Computed properties of ScHf3Ta2 (P-62m)

This crystal was built from ScHf3Zr2 (P-62m; itself a constructed crystal) by replacing Zr by Ta.

We optimised the atoms and lattice with plane-wave r2SCAN in our DFT code, keeping the symmetry. For comparison we relaxed it with PBEsol (our DFT code).

Computing times, on virtual CPUs of a shared AMD EPYC server
Method | k-points | One run
r2SCAN (our DFT code) | 7×7×7 | 53 s on 1 CPU
PBEsol (our DFT code) | 7×7×7 | 35 s on 1 CPU
MS2 (GPAW) | 7×7×7 | not given
rMS-RPBEl (VASP) | 7×7×7 | not given
HSE06 (our DFT code) | 6×6×6 | 97 s on 4 CPUs
One run is the wall time to compute the 6-atom cell from scratch, at fixed geometry with those k-points, plus any analysis of its bands, orbitals and charges, which differs between methods.

The plasma energy is the unscreened one, from the bands' slopes on the Fermi surface, which was sampled on a fine grid of its own, and not on the k-mesh. It is not the plasmon's energy, which is shifted by transitions between bands. Among metals that have been measured, Drude fits to optical data mostly come within 10% of such values for simple and noble metals. They are up to about 40% lower for transition metals and their compounds, and lower still for strongly correlated ones. The mean over directions is a root mean square. Spin-orbit coupling can matter with Hf and Ta: in tests on metals with 5d elements, it lowered the plasma energy by 5% typically and 17% at most. The product ρλ of resistivity and mean free path follows from the Fermi surface alone, which was sampled on a fine grid of its own, and not on the k-mesh. It assumes one mean free path λ for all electrons, and gives neither ρ nor λ by itself. The smaller it is, the less resistivity a thin film's or wire's surfaces add. As a guide to real films it is rough: among metals that have been measured, fits to resistivity against thickness match it for some, and are larger for most, at times tenfold. The mean over directions is a harmonic one. Spin-orbit coupling can matter with Hf and Ta: in tests on W and Pt, it raised ρλ by 10 to 25%.

Method | Formation energy (eV/atom) | Volume per atom (Å³) | Drude plasma energy (mean over directions), in eV | Resistivity times mean free path, ρλ (mean over directions), in 10⁻¹⁶ Ω m²
r2SCAN | 0.149 | 21.02 | 2.83 | 14.7
PBEsol | 0.149 | 20.36 | 2.88 | 14.2

It has no band gap in r2SCAN, and the states at the Fermi level are mainly Hf d and Ta d. It has none in HSE06 either.

At 0 K, PBEsol finds it unstable against strain. In r2SCAN it is unstable against its elements.

The crystal is hexagonal, P-62m (No. 189), with a = 5.426 Å, c = 4.945 Å. Its sites are Sc 1a (0, 0, 0); Ta 2c (1/3, 2/3, 0); Hf 3g (0, 0.3534, 1/2).